Relaxed structures from a DFT study of an adlayer of atomic Si on Si-terminated C49-TiSi2(021) (axes a < c < b)

They can include metastable forms and reference structures, such as a clean host or a free molecule. Learned potentials proposed many of the starting structures, and made any amorphous part.

A slab (Si75Ti30), relaxed in rev-vdW-DF2 with the first 50 atoms held:
105
Lattice="11.7086 0 0 -1.6479 11.592 0 0 0 25" pbc="T T F"
Si 1.822 2.099 6
Si 10.859 4.418 6
Si 8.188 6.736 6
Si 5.517 9.055 6
Si 2.845 11.373 6
Si 8.806 2.053 6.371
Si 6.135 4.371 6.371
Si 3.464 6.689 6.371
Si 0.793 9.008 6.371
Si 9.83 11.326 6.371
Ti 7.108 0.096 7.026
Ti 4.437 2.414 7.026
Ti 1.766 4.732 7.026
Ti -0.906 7.051 7.026
Ti 8.132 9.369 7.026
Ti 11.299 2.226 7.299
Ti 8.627 4.544 7.299
Ti 5.956 6.863 7.299
Ti 3.285 9.181 7.299
Ti 0.614 11.499 7.299
Si 9.6 0.269 7.954
Si 6.929 2.587 7.954
Si 4.258 4.906 7.954
Si 1.586 7.224 7.954
Si -1.085 9.543 7.954
Si 4.876 0.222 8.325
Si 2.205 2.541 8.325
Si -0.466 4.859 8.325
Si 8.571 7.177 8.325
Si 5.9 9.496 8.325
Si 0.732 0.844 9.162
Si 9.77 3.162 9.162
Si 7.098 5.481 9.162
Si 4.427 7.799 9.162
Si 1.756 10.117 9.162
Si 7.717 0.797 9.533
Si 5.045 3.115 9.533
Si 2.374 5.434 9.533
Si -0.297 7.752 9.533
Si 8.74 10.07 9.533
Ti 3.347 1.158 10.188
Ti 0.676 3.477 10.188
Ti 9.713 5.795 10.188
Ti 7.042 8.114 10.188
Ti 4.371 10.432 10.188
Ti 10.209 0.97 10.46
Ti 7.538 3.289 10.46
Ti 4.866 5.607 10.46
Ti 2.195 7.926 10.46
Ti -0.476 10.244 10.46
Si 5.86 1.347 11.107
Si 3.18 3.672 11.106
Si 0.495 5.979 11.088
Si 9.543 8.296 11.116
Si 6.873 10.604 11.089
Si 1.121 1.264 11.501
Si 10.165 3.61 11.491
Si 7.45 5.886 11.464
Si 4.814 8.252 11.49
Si 2.117 10.562 11.502
Si 8.721 1.925 12.343
Si 3.348 6.584 12.34
Si 0.663 8.864 12.34
Si 9.705 11.178 12.342
Si 6.061 4.285 12.524
Si 3.968 1.873 12.693
Si 1.268 4.187 12.678
Si 10.321 6.492 12.691
Si 7.646 8.813 12.69
Si 4.989 11.12 12.681
Ti 8.587 4.531 13.313
Ti 5.948 6.82 13.314
Ti 11.297 2.199 13.361
Ti 3.258 9.175 13.36
Ti 0.575 11.46 13.423
Ti 1.111 6.674 13.529
Ti 7.472 11.313 13.533
Ti 6.468 2.019 13.602
Ti 3.76 4.368 13.599
Ti 10.143 8.988 13.629
Si 4.786 0.119 14.131
Si 2.117 2.44 14.126
Si 8.454 7.037 14.175
Si -0.578 4.737 14.258
Si 5.795 9.365 14.254
Si 8.986 2.289 14.716
Si 3.662 6.894 14.712
Si 0.906 9.073 14.732
Si 9.871 11.442 14.737
Si 6.769 5.106 15.259
Si 7.851 0.393 15.617
Si 5.242 3.346 15.599
Si 1.939 5.51 15.616
Si 9.17 5.095 15.906
Si 6.428 7.488 15.901
Si 10.895 3.075 15.981
Si 4.188 8.882 15.974
Si 1.084 1.485 16.061
Si 10.159 7.273 16.147
Si 8.429 8.793 16.14
Si 2.356 10.541 16.072
Si 5.666 1.058 16.249
Si 2.915 3.445 16.245
Si 0.809 7.448 16.436
Si 8.273 11.148 16.45

A slab (Si75Ti30), relaxed in rev-vdW-DF2 with the first 50 atoms held:
105
Lattice="11.7086 0 0 -1.6479 11.592 0 0 0 25" pbc="T T F"
Si 1.822 2.099 6
Si 10.859 4.418 6
Si 8.188 6.736 6
Si 5.517 9.055 6
Si 2.845 11.373 6
Si 8.806 2.053 6.371
Si 6.135 4.371 6.371
Si 3.464 6.689 6.371
Si 0.793 9.008 6.371
Si 9.83 11.326 6.371
Ti 7.108 0.096 7.026
Ti 4.437 2.414 7.026
Ti 1.766 4.732 7.026
Ti -0.906 7.051 7.026
Ti 8.132 9.369 7.026
Ti 11.299 2.226 7.299
Ti 8.627 4.544 7.299
Ti 5.956 6.863 7.299
Ti 3.285 9.181 7.299
Ti 0.614 11.499 7.299
Si 9.6 0.269 7.954
Si 6.929 2.587 7.954
Si 4.258 4.906 7.954
Si 1.586 7.224 7.954
Si -1.085 9.543 7.954
Si 4.876 0.222 8.325
Si 2.205 2.541 8.325
Si -0.466 4.859 8.325
Si 8.571 7.177 8.325
Si 5.9 9.496 8.325
Si 0.732 0.844 9.162
Si 9.77 3.162 9.162
Si 7.098 5.481 9.162
Si 4.427 7.799 9.162
Si 1.756 10.117 9.162
Si 7.717 0.797 9.533
Si 5.045 3.115 9.533
Si 2.374 5.434 9.533
Si -0.297 7.752 9.533
Si 8.74 10.07 9.533
Ti 3.347 1.158 10.188
Ti 0.676 3.477 10.188
Ti 9.713 5.795 10.188
Ti 7.042 8.114 10.188
Ti 4.371 10.432 10.188
Ti 10.209 0.97 10.46
Ti 7.538 3.289 10.46
Ti 4.866 5.607 10.46
Ti 2.195 7.926 10.46
Ti -0.476 10.244 10.46
Si 5.857 1.34 11.12
Si 3.179 3.668 11.101
Si 0.49 5.971 11.06
Si 9.523 8.294 11.107
Si 6.877 10.605 11.121
Si 1.098 1.256 11.5
Si 10.157 3.592 11.48
Si 7.457 5.906 11.491
Si 4.811 8.231 11.497
Si 2.116 10.559 11.489
Si 5.997 4.229 12.348
Si 0.637 8.88 12.292
Si 9.677 11.133 12.291
Si 8.7 1.906 12.361
Si 3.366 6.564 12.37
Si 3.963 1.877 12.703
Si 1.266 4.182 12.668
Si 10.317 6.489 12.686
Si 7.634 8.785 12.741
Si 5.011 11.135 12.72
Ti 8.635 4.483 13.289
Ti 3.249 9.191 13.329
Ti 11.256 2.231 13.361
Ti 5.931 6.827 13.419
Ti 0.586 11.442 13.432
Ti 1.095 6.723 13.453
Ti 3.774 4.362 13.629
Ti 10.127 8.957 13.589
Ti 7.473 11.276 13.643
Ti 6.454 2.054 13.664
Si 4.765 0.114 14.114
Si 2.062 2.427 14.126
Si -0.493 4.81 14.205
Si 8.453 6.931 14.187
Si 5.702 9.315 14.229
Si 9.948 11.574 14.594
Si 8.939 2.185 14.736
Si 6.506 4.558 14.692
Si 0.956 9.108 14.653
Si 3.445 7.067 14.791
Si 1.61 5.732 15.697
Si 4.858 3.396 15.949
Si 0.572 2.018 15.993
Si 10.41 3.565 15.997
Si 6.782 7.707 15.988
Si 5.108 5.956 16.118
Si 0.092 7.555 16.094
Si 9.041 10.028 16.053
Si 2.164 10.719 16.067
Si 5.45 1.12 16.208
Si 2.507 3.606 16.243
Si 9.399 7.71 16.186
Si 6.685 10.201 16.195
Si 7.777 0.902 16.312
Si -0.312 11.328 16.533

A slab (Si75Ti30), relaxed in rev-vdW-DF2 with the first 50 atoms held:
105
Lattice="11.7086 0 0 -1.6479 11.592 0 0 0 25" pbc="T T F"
Si 1.822 2.099 6
Si 10.859 4.418 6
Si 8.188 6.736 6
Si 5.517 9.055 6
Si 2.845 11.373 6
Si 8.806 2.053 6.371
Si 6.135 4.371 6.371
Si 3.464 6.689 6.371
Si 0.793 9.008 6.371
Si 9.83 11.326 6.371
Ti 7.108 0.096 7.026
Ti 4.437 2.414 7.026
Ti 1.766 4.732 7.026
Ti -0.906 7.051 7.026
Ti 8.132 9.369 7.026
Ti 11.299 2.226 7.299
Ti 8.627 4.544 7.299
Ti 5.956 6.863 7.299
Ti 3.285 9.181 7.299
Ti 0.614 11.499 7.299
Si 9.6 0.269 7.954
Si 6.929 2.587 7.954
Si 4.258 4.906 7.954
Si 1.586 7.224 7.954
Si -1.085 9.543 7.954
Si 4.876 0.222 8.325
Si 2.205 2.541 8.325
Si -0.466 4.859 8.325
Si 8.571 7.177 8.325
Si 5.9 9.496 8.325
Si 0.732 0.844 9.162
Si 9.77 3.162 9.162
Si 7.098 5.481 9.162
Si 4.427 7.799 9.162
Si 1.756 10.117 9.162
Si 7.717 0.797 9.533
Si 5.045 3.115 9.533
Si 2.374 5.434 9.533
Si -0.297 7.752 9.533
Si 8.74 10.07 9.533
Ti 3.347 1.158 10.188
Ti 0.676 3.477 10.188
Ti 9.713 5.795 10.188
Ti 7.042 8.114 10.188
Ti 4.371 10.432 10.188
Ti 10.209 0.97 10.46
Ti 7.538 3.289 10.46
Ti 4.866 5.607 10.46
Ti 2.195 7.926 10.46
Ti -0.476 10.244 10.46
Si 5.856 1.345 11.125
Si 3.183 3.657 11.119
Si 0.491 5.975 11.087
Si 9.534 8.306 11.122
Si 6.879 10.606 11.137
Si 2.141 10.553 11.439
Si 1.073 1.285 11.47
Si 10.153 3.609 11.494
Si 7.467 5.905 11.501
Si 4.815 8.211 11.481
Si 5.994 4.226 12.348
Si 9.68 11.16 12.308
Si 8.704 1.919 12.38
Si 3.362 6.537 12.369
Si 0.686 8.931 12.382
Si 3.962 1.865 12.704
Si 1.287 4.155 12.691
Si 10.313 6.493 12.722
Si 7.663 8.781 12.748
Si 5.002 11.161 12.721
Ti 0.613 11.47 13.21
Ti 3.261 9.173 13.276
Ti 11.247 2.226 13.367
Ti 8.632 4.492 13.36
Ti 5.925 6.83 13.386
Ti 1.104 6.734 13.488
Ti 6.419 2.061 13.634
Ti 10.15 8.979 13.649
Ti 3.763 4.32 13.663
Ti 7.514 11.266 13.659
Si 4.75 0.043 14.198
Si 2.048 2.309 14.18
Si -0.471 4.812 14.199
Si 5.707 9.348 14.226
Si 8.431 6.978 14.279
Si 0.1 0.021 14.636
Si 6.417 4.481 14.71
Si 8.834 2.035 14.755
Si 3.451 7.047 14.79
Si 1.135 9.456 14.795
Si 2.597 0.186 15.812
Si 1.565 5.881 15.832
Si -0.01 7.733 15.775
Si 3.639 9.685 15.842
Si 10.139 3.656 15.908
Si 6.649 7.708 15.907
Si 8.867 10.209 15.944
Si 0.368 2.268 16.066
Si 4.883 3.197 16.132
Si 5.084 5.893 16.111
Si 2.49 3.645 16.174
Si 9.385 7.918 16.289
Si 6.374 10.085 16.419
Si 4.907 0.537 16.575
Si 0.541 0.131 17.165

A slab (Si78Ti30), relaxed in rev-vdW-DF2 with the first 50 atoms held:
108
Lattice="11.7086 0 0 -1.6479 11.592 0 0 0 25" pbc="T T F"
Si 1.822 2.099 6
Si 10.859 4.418 6
Si 8.188 6.736 6
Si 5.517 9.055 6
Si 2.845 11.373 6
Si 8.806 2.053 6.371
Si 6.135 4.371 6.371
Si 3.464 6.689 6.371
Si 0.793 9.008 6.371
Si 9.83 11.326 6.371
Ti 7.108 0.096 7.026
Ti 4.437 2.414 7.026
Ti 1.766 4.732 7.026
Ti -0.906 7.051 7.026
Ti 8.132 9.369 7.026
Ti 11.299 2.226 7.299
Ti 8.627 4.544 7.299
Ti 5.956 6.863 7.299
Ti 3.285 9.181 7.299
Ti 0.614 11.499 7.299
Si 9.6 0.269 7.954
Si 6.929 2.587 7.954
Si 4.258 4.906 7.954
Si 1.586 7.224 7.954
Si -1.085 9.543 7.954
Si 4.876 0.222 8.325
Si 2.205 2.541 8.325
Si -0.466 4.859 8.325
Si 8.571 7.177 8.325
Si 5.9 9.496 8.325
Si 0.732 0.844 9.162
Si 9.77 3.162 9.162
Si 7.098 5.481 9.162
Si 4.427 7.799 9.162
Si 1.756 10.117 9.162
Si 7.717 0.797 9.533
Si 5.045 3.115 9.533
Si 2.374 5.434 9.533
Si -0.297 7.752 9.533
Si 8.74 10.07 9.533
Ti 3.347 1.158 10.188
Ti 0.676 3.477 10.188
Ti 9.713 5.795 10.188
Ti 7.042 8.114 10.188
Ti 4.371 10.432 10.188
Ti 10.209 0.97 10.46
Ti 7.538 3.289 10.46
Ti 4.866 5.607 10.46
Ti 2.195 7.926 10.46
Ti -0.476 10.244 10.46
Si 5.844 1.347 11.14
Si 3.172 3.667 11.147
Si 0.5 5.977 11.141
Si 9.543 8.272 11.092
Si 6.868 10.616 11.115
Si 4.789 8.222 11.45
Si 1.115 1.293 11.466
Si 10.14 3.584 11.479
Si 7.478 5.904 11.478
Si 2.136 10.55 11.465
Si 8.653 1.891 12.316
Si 6.005 4.214 12.342
Si 0.697 8.856 12.301
Si 9.736 11.215 12.384
Si 3.373 6.608 12.508
Si 7.675 8.782 12.688
Si 4.974 11.143 12.737
Si 3.96 1.867 12.763
Si 1.26 4.193 12.779
Si 10.29 6.461 12.777
Ti 11.294 2.197 13.324
Ti 8.609 4.501 13.321
Ti 5.924 6.864 13.262
Ti 3.301 9.161 13.309
Ti 0.592 11.503 13.291
Ti 10.204 8.983 13.482
Ti 1.043 6.694 13.645
Ti 7.477 11.306 13.585
Ti 6.459 2.02 13.681
Ti 3.777 4.356 13.652
Si 5.814 9.337 14.162
Si 4.697 0.021 14.279
Si 2.041 2.351 14.28
Si -0.644 4.666 14.315
Si 8.374 7.077 14.359
Si 1.077 9.35 14.647
Si 9.106 2.241 14.66
Si 6.385 4.749 14.689
Si -1.624 11.478 14.821
Si 3.986 7.231 15.053
Si 9.096 9.426 15.693
Si 2.378 5.732 15.79
Si 2.281 0.072 15.925
Si -0.277 2.08 15.947
Si 8.578 4.324 15.924
Si 6.373 7.063 15.906
Si 3.332 9.512 15.928
Si 8.014 0.602 15.99
Si -0.467 8.143 15.956
Si 5.3 3.174 16.067
Si 3.002 3.536 16.161
Si 5.663 0.825 16.319
Si 0.053 5.816 16.303
Si 6.788 9.821 16.307
Si 9.357 2.32 17.195
Si 1.16 9.643 17.177
Si 6.63 4.958 17.253
Si 1.705 1.958 17.357

A slab (Si78Ti30), relaxed in rev-vdW-DF2 with the first 50 atoms held:
108
Lattice="11.7086 0 0 -1.6479 11.592 0 0 0 25" pbc="T T F"
Si 1.822 2.099 6
Si 10.859 4.418 6
Si 8.188 6.736 6
Si 5.517 9.055 6
Si 2.845 11.373 6
Si 8.806 2.053 6.371
Si 6.135 4.371 6.371
Si 3.464 6.689 6.371
Si 0.793 9.008 6.371
Si 9.83 11.326 6.371
Ti 7.108 0.096 7.026
Ti 4.437 2.414 7.026
Ti 1.766 4.732 7.026
Ti -0.906 7.051 7.026
Ti 8.132 9.369 7.026
Ti 11.299 2.226 7.299
Ti 8.627 4.544 7.299
Ti 5.956 6.863 7.299
Ti 3.285 9.181 7.299
Ti 0.614 11.499 7.299
Si 9.6 0.269 7.954
Si 6.929 2.587 7.954
Si 4.258 4.906 7.954
Si 1.586 7.224 7.954
Si -1.085 9.543 7.954
Si 4.876 0.222 8.325
Si 2.205 2.541 8.325
Si -0.466 4.859 8.325
Si 8.571 7.177 8.325
Si 5.9 9.496 8.325
Si 0.732 0.844 9.162
Si 9.77 3.162 9.162
Si 7.098 5.481 9.162
Si 4.427 7.799 9.162
Si 1.756 10.117 9.162
Si 7.717 0.797 9.533
Si 5.045 3.115 9.533
Si 2.374 5.434 9.533
Si -0.297 7.752 9.533
Si 8.74 10.07 9.533
Ti 3.347 1.158 10.188
Ti 0.676 3.477 10.188
Ti 9.713 5.795 10.188
Ti 7.042 8.114 10.188
Ti 4.371 10.432 10.188
Ti 10.209 0.97 10.46
Ti 7.538 3.289 10.46
Ti 4.866 5.607 10.46
Ti 2.195 7.926 10.46
Ti -0.476 10.244 10.46
Si 5.846 1.351 11.128
Si 3.171 3.659 11.127
Si 0.497 5.97 11.092
Si 9.549 8.284 11.128
Si 6.873 10.62 11.13
Si 1.105 1.274 11.458
Si 10.144 3.583 11.465
Si 7.441 5.915 11.484
Si 4.817 8.208 11.487
Si 2.122 10.548 11.462
Si 8.656 1.897 12.315
Si 0.655 8.854 12.284
Si 6.013 4.234 12.4
Si 3.338 6.567 12.382
Si 9.746 11.221 12.446
Si 3.969 1.855 12.737
Si 1.25 4.194 12.698
Si 10.363 6.413 12.719
Si 7.667 8.818 12.744
Si 4.957 11.166 12.718
Ti 11.305 2.212 13.285
Ti 8.597 4.483 13.268
Ti 3.264 9.166 13.291
Ti 0.604 11.514 13.303
Ti 1.072 6.697 13.534
Ti 5.958 6.852 13.482
Ti 3.759 4.341 13.629
Ti 10.175 8.964 13.61
Ti 7.476 11.32 13.627
Ti 6.431 2.021 13.673
Si 8.504 7.009 14.122
Si 2.055 2.407 14.156
Si 5.774 9.38 14.163
Si 4.703 0.017 14.273
Si -0.545 4.682 14.482
Si 9.109 2.334 14.637
Si 1.015 9.326 14.629
Si 6.486 4.658 14.805
Si 3.595 6.912 14.789
Si 0.216 0.247 14.868
Si 8.996 4.619 15.831
Si 1.816 5.767 15.809
Si 9.05 10.203 15.828
Si 2.555 0.12 15.926
Si -0.263 2.493 15.944
Si 5.085 3.263 15.892
Si 3.348 9.118 15.875
Si 7.761 1.027 16.031
Si 0.15 7.639 16
Si 2.774 3.622 16.122
Si 9.507 7.954 16.153
Si 6.807 10.406 16.171
Si 5.417 0.998 16.339
Si 7.461 6.604 16.3
Si 5.637 8.317 16.356
Si 9.317 2.625 17.193
Si 1.337 9.55 17.17
Si 1.675 1.939 17.392

A slab (Si78Ti30), relaxed in rev-vdW-DF2 with the first 50 atoms held:
108
Lattice="11.7086 0 0 -1.6479 11.592 0 0 0 25" pbc="T T F"
Si 1.822 2.099 6
Si 10.859 4.418 6
Si 8.188 6.736 6
Si 5.517 9.055 6
Si 2.845 11.373 6
Si 8.806 2.053 6.371
Si 6.135 4.371 6.371
Si 3.464 6.689 6.371
Si 0.793 9.008 6.371
Si 9.83 11.326 6.371
Ti 7.108 0.096 7.026
Ti 4.437 2.414 7.026
Ti 1.766 4.732 7.026
Ti -0.906 7.051 7.026
Ti 8.132 9.369 7.026
Ti 11.299 2.226 7.299
Ti 8.627 4.544 7.299
Ti 5.956 6.863 7.299
Ti 3.285 9.181 7.299
Ti 0.614 11.499 7.299
Si 9.6 0.269 7.954
Si 6.929 2.587 7.954
Si 4.258 4.906 7.954
Si 1.586 7.224 7.954
Si -1.085 9.543 7.954
Si 4.876 0.222 8.325
Si 2.205 2.541 8.325
Si -0.466 4.859 8.325
Si 8.571 7.177 8.325
Si 5.9 9.496 8.325
Si 0.732 0.844 9.162
Si 9.77 3.162 9.162
Si 7.098 5.481 9.162
Si 4.427 7.799 9.162
Si 1.756 10.117 9.162
Si 7.717 0.797 9.533
Si 5.045 3.115 9.533
Si 2.374 5.434 9.533
Si -0.297 7.752 9.533
Si 8.74 10.07 9.533
Ti 3.347 1.158 10.188
Ti 0.676 3.477 10.188
Ti 9.713 5.795 10.188
Ti 7.042 8.114 10.188
Ti 4.371 10.432 10.188
Ti 10.209 0.97 10.46
Ti 7.538 3.289 10.46
Ti 4.866 5.607 10.46
Ti 2.195 7.926 10.46
Ti -0.476 10.244 10.46
Si 5.839 1.35 11.138
Si 3.174 3.66 11.147
Si 0.502 5.976 11.143
Si 9.546 8.274 11.109
Si 6.869 10.618 11.119
Si 4.795 8.222 11.447
Si 1.119 1.289 11.467
Si 10.143 3.592 11.479
Si 7.481 5.905 11.476
Si 2.131 10.551 11.46
Si 8.659 1.909 12.316
Si 6.011 4.212 12.332
Si 0.676 8.846 12.275
Si 9.743 11.219 12.413
Si 3.377 6.594 12.475
Si 7.678 8.795 12.723
Si 4.968 11.15 12.735
Si 3.955 1.86 12.767
Si 1.269 4.182 12.787
Si 10.3 6.478 12.785
Ti 11.293 2.194 13.313
Ti 8.616 4.528 13.328
Ti 5.934 6.859 13.258
Ti 3.298 9.158 13.27
Ti 0.601 11.49 13.293
Ti 10.215 8.985 13.529
Ti 3.789 4.348 13.645
Ti 1.07 6.7 13.645
Ti 7.459 11.338 13.568
Ti 6.461 2.031 13.674
Si 5.784 9.346 14.155
Si 4.709 0.013 14.294
Si 2.021 2.326 14.3
Si -0.63 4.667 14.295
Si 8.393 7.114 14.404
Si 1.111 9.312 14.597
Si 9.097 2.26 14.66
Si 6.394 4.765 14.674
Si 3.92 7.201 14.934
Si 10.055 11.364 14.871
Si 2.393 5.724 15.834
Si 2.285 0.032 15.92
Si 8.032 0.534 15.927
Si 11.417 1.971 15.938
Si 8.575 4.347 15.943
Si 6.331 7.151 15.89
Si -0.364 8.073 15.913
Si 3.537 9.535 15.911
Si 9.121 9.106 15.952
Si 5.303 3.222 16.051
Si 3.012 3.528 16.148
Si 5.716 0.904 16.279
Si 0.079 5.773 16.29
Si 6.006 9.604 16.542
Si 1.292 9.596 17.094
Si 9.334 2.284 17.167
Si 6.614 5.036 17.226
Si 1.72 1.933 17.322

A slab (Si80Ti30), relaxed in rev-vdW-DF2 with the first 50 atoms held:
110
Lattice="11.7086 0 0 -1.6479 11.592 0 0 0 25" pbc="T T F"
Si 1.822 2.099 6
Si 10.859 4.418 6
Si 8.188 6.736 6
Si 5.517 9.055 6
Si 2.845 11.373 6
Si 8.806 2.053 6.371
Si 6.135 4.371 6.371
Si 3.464 6.689 6.371
Si 0.793 9.008 6.371
Si 9.83 11.326 6.371
Ti 7.108 0.096 7.026
Ti 4.437 2.414 7.026
Ti 1.766 4.732 7.026
Ti -0.906 7.051 7.026
Ti 8.132 9.369 7.026
Ti 11.299 2.226 7.299
Ti 8.627 4.544 7.299
Ti 5.956 6.863 7.299
Ti 3.285 9.181 7.299
Ti 0.614 11.499 7.299
Si 9.6 0.269 7.954
Si 6.929 2.587 7.954
Si 4.258 4.906 7.954
Si 1.586 7.224 7.954
Si -1.085 9.543 7.954
Si 4.876 0.222 8.325
Si 2.205 2.541 8.325
Si -0.466 4.859 8.325
Si 8.571 7.177 8.325
Si 5.9 9.496 8.325
Si 0.732 0.844 9.162
Si 9.77 3.162 9.162
Si 7.098 5.481 9.162
Si 4.427 7.799 9.162
Si 1.756 10.117 9.162
Si 7.717 0.797 9.533
Si 5.045 3.115 9.533
Si 2.374 5.434 9.533
Si -0.297 7.752 9.533
Si 8.74 10.07 9.533
Ti 3.347 1.158 10.188
Ti 0.676 3.477 10.188
Ti 9.713 5.795 10.188
Ti 7.042 8.114 10.188
Ti 4.371 10.432 10.188
Ti 10.209 0.97 10.46
Ti 7.538 3.289 10.46
Ti 4.866 5.607 10.46
Ti 2.195 7.926 10.46
Ti -0.476 10.244 10.46
Si 5.847 1.338 11.134
Si 3.174 3.658 11.123
Si 0.502 5.977 11.134
Si 9.54 8.289 11.133
Si 6.864 10.612 11.133
Si 1.097 1.264 11.456
Si 10.134 3.57 11.463
Si 7.471 5.899 11.467
Si 4.789 8.227 11.467
Si 2.109 10.536 11.463
Si 8.64 1.886 12.306
Si 5.995 4.202 12.319
Si 3.317 6.526 12.319
Si 0.651 8.819 12.306
Si 9.718 11.197 12.416
Si 3.969 1.85 12.744
Si 1.273 4.19 12.744
Si 10.32 6.463 12.759
Si 7.635 8.797 12.76
Si 4.947 11.127 12.759
Ti 11.304 2.196 13.312
Ti 8.618 4.502 13.3
Ti 5.935 6.839 13.281
Ti 3.244 9.166 13.3
Ti 0.583 11.5 13.312
Ti 3.781 4.357 13.643
Ti 10.142 8.948 13.635
Ti 7.431 11.3 13.635
Ti 6.441 2.027 13.682
Ti 1.1 6.662 13.681
Si 2.058 2.372 14.193
Si 8.412 6.965 14.234
Si 5.712 9.309 14.234
Si 4.671 0.049 14.303
Si -0.609 4.631 14.303
Si 9.126 2.283 14.634
Si 0.976 9.356 14.634
Si 6.419 4.678 14.655
Si 3.728 7.013 14.655
Si 0.065 0.075 14.855
Si 8.721 10.049 15.669
Si 7.827 0.843 15.919
Si 8.607 4.382 15.898
Si 5.915 6.815 15.883
Si -0.267 7.868 15.919
Si 3.127 9.138 15.898
Si 2.288 0.071 15.958
Si -0.251 2.276 15.957
Si 5.259 3.195 16.029
Si 2.423 5.657 16.029
Si 2.969 3.421 16.148
Si 9.147 7.863 16.313
Si 6.497 10.162 16.313
Si 5.523 0.905 16.366
Si 0.118 5.596 16.366
Si 9.334 2.409 17.177
Si 1.071 9.579 17.177
Si 6.625 4.891 17.258
Si 3.911 7.247 17.258
Si 1.673 1.927 17.454

A slab (Si80Ti30), relaxed in rev-vdW-DF2 with the first 50 atoms held:
110
Lattice="11.7086 0 0 -1.6479 11.592 0 0 0 25" pbc="T T F"
Si 1.822 2.099 6
Si 10.859 4.418 6
Si 8.188 6.736 6
Si 5.517 9.055 6
Si 2.845 11.373 6
Si 8.806 2.053 6.371
Si 6.135 4.371 6.371
Si 3.464 6.689 6.371
Si 0.793 9.008 6.371
Si 9.83 11.326 6.371
Ti 7.108 0.096 7.026
Ti 4.437 2.414 7.026
Ti 1.766 4.732 7.026
Ti -0.906 7.051 7.026
Ti 8.132 9.369 7.026
Ti 11.299 2.226 7.299
Ti 8.627 4.544 7.299
Ti 5.956 6.863 7.299
Ti 3.285 9.181 7.299
Ti 0.614 11.499 7.299
Si 9.6 0.269 7.954
Si 6.929 2.587 7.954
Si 4.258 4.906 7.954
Si 1.586 7.224 7.954
Si -1.085 9.543 7.954
Si 4.876 0.222 8.325
Si 2.205 2.541 8.325
Si -0.466 4.859 8.325
Si 8.571 7.177 8.325
Si 5.9 9.496 8.325
Si 0.732 0.844 9.162
Si 9.77 3.162 9.162
Si 7.098 5.481 9.162
Si 4.427 7.799 9.162
Si 1.756 10.117 9.162
Si 7.717 0.797 9.533
Si 5.045 3.115 9.533
Si 2.374 5.434 9.533
Si -0.297 7.752 9.533
Si 8.74 10.07 9.533
Ti 3.347 1.158 10.188
Ti 0.676 3.477 10.188
Ti 9.713 5.795 10.188
Ti 7.042 8.114 10.188
Ti 4.371 10.432 10.188
Ti 10.209 0.97 10.46
Ti 7.538 3.289 10.46
Ti 4.866 5.607 10.46
Ti 2.195 7.926 10.46
Ti -0.476 10.244 10.46
Si 5.84 1.349 11.13
Si 3.175 3.659 11.133
Si 0.51 5.974 11.137
Si 9.548 8.287 11.129
Si 6.867 10.618 11.12
Si 4.782 8.228 11.442
Si 1.102 1.269 11.47
Si 10.15 3.575 11.466
Si 7.472 5.89 11.458
Si 2.103 10.546 11.463
Si 8.657 1.888 12.315
Si 6.015 4.202 12.334
Si 0.645 8.849 12.331
Si 9.697 11.17 12.352
Si 3.372 6.597 12.474
Si 7.659 8.794 12.712
Si 4.941 11.154 12.724
Si 3.951 1.859 12.762
Si 1.284 4.172 12.774
Si 10.328 6.46 12.751
Ti 11.292 2.189 13.315
Ti 8.633 4.484 13.291
Ti 5.933 6.86 13.261
Ti 3.259 9.176 13.283
Ti 0.569 11.49 13.311
Ti 3.804 4.351 13.629
Ti 7.449 11.294 13.626
Ti 6.457 2.023 13.688
Ti 1.079 6.675 13.659
Ti 10.125 8.963 13.66
Si 5.733 9.334 14.103
Si 8.385 6.95 14.206
Si 4.689 0.03 14.294
Si 2.052 2.337 14.277
Si -0.617 4.66 14.294
Si 9.109 2.257 14.662
Si 6.446 4.781 14.666
Si 1.061 9.362 14.671
Si 10.055 11.575 14.71
Si 3.915 7.239 14.962
Si 2.454 5.67 15.742
Si 7.839 0.759 15.933
Si 8.619 4.401 15.879
Si 6.239 7.073 15.875
Si -0.235 7.871 15.919
Si 3.4 9.486 15.895
Si 8.632 10.041 15.864
Si -0.279 2.164 16.016
Si 5.318 3.245 15.998
Si 3.053 3.512 16.116
Si 0.522 11.589 16.059
Si 0.207 5.614 16.335
Si 9.14 7.812 16.277
Si 6.304 9.992 16.286
Si 5.541 0.937 16.351
Si 9.301 2.358 17.22
Si 6.652 4.99 17.238
Si 1.199 9.523 17.199
Si 9.953 11.542 17.21
Si 1.729 1.997 17.387
